Relaxed surfaces of SbZnRuLi (F-43m)

Miller indices refer to the conventional cell with roughly a = 6.1 Å. A slab's termination, or an adsorbate's site, needn't be the most stable one. Unless it was free, the lattice is the bulk crystal's, which may come from another functional.

A (111) slab (8 Li, 8 Ru, 8 Sb and 8 Zn atoms), relaxed in r2SCAN+rVV10 with the first 14 atoms held:
32
Lattice="4.3978 0 0 0 7.6172 0 0 0 28.7832" pbc="T T F"
Zn 2.199 1.27 11.698
Zn 0 5.078 11.698
Ru 0 0 12.596
Ru 2.199 3.809 12.596
Sb 0 2.539 13.494
Sb 2.199 6.348 13.494
Li 2.199 1.27 14.392
Li 0 5.078 14.392
Zn 0 0 15.289
Zn 2.199 3.809 15.289
Ru 0 2.539 16.187
Ru 2.199 6.348 16.187
Sb 2.199 1.27 17.085
Sb 0 5.078 17.085
Li 0 7.602 7.188
Zn 0 2.559 8.162
Zn 2.199 6.247 8.185
Ru 2.199 1.169 9.052
Ru 0 5.123 9.194
Sb 2.199 3.738 9.654
Sb 0 0.03 9.945
Li 0 2.597 10.829
Li 2.199 6.277 10.821
Li 2.199 3.788 17.934
Li 0 0.023 18.005
Zn 2.199 6.308 18.856
Zn 0 2.6 19.025
Ru 2.199 1.222 19.702
Ru 0 5.167 19.752
Sb 2.199 3.744 20.601
Sb 0 0.116 20.688
Li 2.199 6.326 21.535

A (111) slab (4 Li, 4 Ru, 4 Sb and 4 Zn atoms), relaxed in r2SCAN+rVV10 with the first 6 atoms held:
16
Lattice="4.3978 0 0 -2.1989 3.8086 0 0 0 27.8855" pbc="T T F"
Ru 0 0 11.698
Sb 0 2.539 12.596
Li 2.199 1.27 13.494
Zn 0 0 14.392
Ru 0 2.539 15.289
Sb 2.199 1.27 16.187
Zn 0 2.539 7.344
Ru 2.199 1.27 8.311
Sb 0 0 8.894
Li 0 2.539 9.947
Zn 2.199 1.27 10.837
Li 0 0 17.043
Zn 0 2.539 17.951
Ru 2.199 1.27 18.883
Sb 0 0 19.701
Li 0 2.539 20.631

A (110) slab (7 Li, 7 Ru, 7 Sb and 7 Zn atoms), relaxed in r2SCAN+rVV10:
28
Lattice="4.3978 0 0 0 6.2194 0 0 0 27.6134" pbc="T T F"
Sb 0 0.165 6.935
Li 2.199 4.637 7.007
Zn 0 2.965 7.243
Ru 2.199 1.562 7.503
Ru 0 4.739 9.202
Li 0 1.487 9.391
Zn 2.199 6.18 9.426
Sb 2.199 3.19 9.488
Zn 0 3.125 11.55
Sb 0 6.176 11.574
Ru 2.199 1.545 11.653
Li 2.199 4.679 11.697
Li 0 1.544 13.807
Sb 2.199 3.105 13.807
Ru 0 4.636 13.807
Zn 2.199 6.217 13.807
Li 2.199 4.679 15.916
Ru 2.199 1.545 15.961
Sb 0 6.176 16.039
Zn 0 3.125 16.064
Sb 2.199 3.19 18.125
Li 0 1.487 18.223
Zn 2.199 6.18 18.187
Ru 0 4.739 18.412
Ru 2.199 1.562 20.11
Zn 0 2.965 20.371
Li 2.199 4.637 20.606
Sb 0 0.165 20.679

A (331) slab (16 Li, 16 Ru, 16 Sb and 16 Zn atoms), relaxed in r2SCAN+rVV10 with the first 22 atoms held:
64
Lattice="8.7956 0 0 2.1989 9.5848 0 0 0 25.8347" pbc="T T F"
Sb 4.398 7.062 11.134
Sb 8.796 7.062 11.134
Li 2.199 5.549 11.491
Li 6.597 5.549 11.491
Zn 4.398 4.036 11.847
Zn 8.796 4.036 11.847
Ru 2.199 2.522 12.204
Ru 6.597 2.522 12.204
Sb 4.398 1.009 12.561
Sb 8.796 1.009 12.561
Li 4.398 9.08 12.917
Li 8.796 9.08 12.917
Zn 2.199 7.567 13.274
Zn 6.597 7.567 13.274
Ru 4.398 6.054 13.631
Ru 8.796 6.054 13.631
Sb 2.199 4.54 13.987
Sb 6.597 4.54 13.987
Li 4.398 3.027 14.344
Li 8.796 3.027 14.344
Zn 2.199 1.513 14.701
Zn 6.597 1.513 14.701
Li 6.589 4.523 7.2
Zn 4.325 2.925 7.72
Zn 8.857 2.922 7.737
Li 8.814 7.703 8.005
Ru 6.582 1.556 8.112
Ru 2.207 1.378 8.247
Li 4.374 7.835 8.181
Sb 6.64 9.516 8.179
Sb 10.944 9.565 8.154
Zn 2.196 6.411 8.981
Zn 6.602 6.528 9.012
Ru 8.752 5.039 9.468
Ru 4.438 5.053 9.461
Sb 2.2 3.594 9.582
Sb 6.588 3.514 9.751
Li 4.363 1.924 10.089
Li 8.827 1.931 10.094
Zn 6.593 0.396 10.356
Zn 2.2 0.386 10.479
Ru 2.191 8.555 10.848
Ru 6.604 8.564 10.871
Ru 4.389 0.014 14.981
Ru 8.802 0.142 15.12
Sb 8.821 8.166 15.328
Sb 4.369 8.144 15.368
Li 2.164 6.525 15.715
Li 6.619 6.576 15.723
Zn 4.396 5.037 16.08
Zn 8.781 4.953 16.243
Ru 6.51 3.537 16.437
Ru 2.261 3.557 16.433
Sb 4.382 1.941 16.893
Sb 8.786 2.193 16.916
Li 2.111 0.496 17.536
Li 6.661 0.474 17.546
Zn 2.222 8.377 17.544
Ru 8.765 7.09 17.621
Zn 6.555 8.473 17.58
Ru 4.411 6.97 17.651
Sb 6.671 5.597 18.249
Sb 2.108 5.631 18.257
Li 4.38 4.102 18.623

A (221) slab (10 Li, 10 Ru, 10 Sb and 10 Zn atoms), relaxed in r2SCAN+rVV10 with the first 16 atoms held:
40
Lattice="4.3978 0 0 0 13.1934 0 0 0 25.304" pbc="T T F"
Li 2.199 5.864 10.838
Ru 0 12.46 10.838
Zn 0 4.398 11.356
Sb 2.199 10.995 11.356
Ru 2.199 2.932 11.875
Li 0 9.529 11.875
Sb 0 1.466 12.393
Zn 2.199 8.063 12.393
Li 2.199 0 12.911
Ru 0 6.597 12.911
Sb 2.199 5.131 13.429
Zn 0 11.727 13.429
Li 0 3.665 13.948
Ru 2.199 10.262 13.948
Zn 2.199 2.199 14.466
Sb 0 8.796 14.466
Zn 0 2.796 7.394
Ru 2.199 1.373 7.992
Sb 0 13.103 8.068
Zn 2.199 6.515 8.345
Li 2.199 11.452 8.415
Ru 0 5.062 8.955
Sb 2.199 3.668 9.14
Zn 0 10.165 9.314
Li 0 2.102 9.832
Ru 2.199 8.813 9.959
Sb 0 7.393 10.096
Zn 2.199 0.646 10.345
Ru 0 0.759 14.955
Li 2.199 7.289 14.979
Zn 0 5.851 15.446
Sb 2.199 12.455 15.503
Ru 2.199 4.452 16.021
Li 0 10.968 16.359
Sb 0 2.964 16.489
Zn 2.199 9.368 16.593
Ru 0 7.969 16.873
Li 2.199 1.459 17.069
Sb 2.199 6.708 17.636
Li 0 5.188 18.066

A (110) slab (4 Li, 4 Ru, 4 Sb and 4 Zn atoms), relaxed in RPBE:
16
Lattice="4.4964 0 0 0 6.3589 0 0 0 21.1647" pbc="T T F"
Sb 0 0.184 6.888
Zn 0 3.042 7.211
Li 2.248 4.785 7.151
Ru 2.248 1.563 7.517
Ru 0 4.833 9.206
Li 0 1.502 9.35
Zn 2.248 6.33 9.526
Sb 2.248 3.197 9.565
Sb 0 0.017 11.6
Zn 0 3.15 11.639
Li 2.248 4.681 11.815
Ru 2.248 1.654 11.959
Ru 0 4.743 13.648
Li 0 1.606 14.014
Zn 2.248 6.221 13.954
Sb 2.248 3.364 14.277

A (110) slab with H added as an adsorbate (1 H, 8 Li, 8 Ru, 8 Sb and 8 Zn atoms), relaxed in RPBE with the first 16 atoms held:
33
Lattice="4.4964 6.3589 0 -4.4964 6.3589 0 0 0 21.1647" pbc="T T F"
Sb 0 0.184 5.638
Sb 0 6.543 5.638
Li -2.248 4.785 5.901
Li 2.248 4.785 5.901
Zn 0 3.042 5.961
Zn 0 9.401 5.961
Ru -2.248 7.922 6.267
Ru 2.248 7.922 6.267
Ru 0 4.833 7.956
Ru 0 11.192 7.956
Li 0 1.502 8.1
Li 0 7.861 8.1
Sb -2.248 3.197 8.315
Sb 2.248 3.197 8.315
Zn -2.248 6.33 8.276
Zn 2.248 6.33 8.276
Zn -0.009 3.13 10.38
Sb -4.443 6.392 10.351
Sb -0.031 6.379 10.359
Zn 0.073 9.515 10.355
Li -2.238 4.655 10.558
Li 2.236 4.699 10.583
Ru 2.27 7.951 10.719
Ru -2.177 8.181 10.777
Ru -0.088 4.708 12.385
Ru -0.114 11.138 12.452
Zn -2.244 6.242 12.652
Zn 2.118 6.221 12.709
Li -0.039 1.553 12.783
Li -0.074 8.012 12.774
Sb -2.32 3.33 12.985
Sb 2.155 3.37 13.132
H -4.004 5.961 13.501

A (110) slab with H added as an adsorbate (1 H, 8 Li, 8 Ru, 8 Sb and 8 Zn atoms), relaxed in RPBE with the first 16 atoms held:
33
Lattice="4.4964 6.3589 0 -4.4964 6.3589 0 0 0 21.1647" pbc="T T F"
Sb 0 0.184 5.638
Sb 0 6.543 5.638
Li -2.248 4.785 5.901
Li 2.248 4.785 5.901
Zn 0 3.042 5.961
Zn 0 9.401 5.961
Ru -2.248 7.922 6.267
Ru 2.248 7.922 6.267
Ru 0 4.833 7.956
Ru 0 11.192 7.956
Li 0 1.502 8.1
Li 0 7.861 8.1
Sb -2.248 3.197 8.315
Sb 2.248 3.197 8.315
Zn -2.248 6.33 8.276
Zn 2.248 6.33 8.276
Zn 0.039 3.18 10.349
Zn -0.043 9.538 10.349
Sb 0.172 6.353 10.391
Sb 4.322 6.353 10.392
Li -2.251 4.748 10.518
Ru -2.25 7.786 10.482
Ru 2.246 8.271 10.738
Li 2.246 4.194 11.047
H -2.252 8.032 12.19
Ru -0.025 4.731 12.47
Ru 0.02 11.088 12.47
Zn 2.245 6.531 12.611
Li 0.265 1.882 12.674
Zn -2.252 6.162 12.655
Li -0.27 8.24 12.67
Sb -2.25 3.335 13.128
Sb 2.246 4.208 13.813
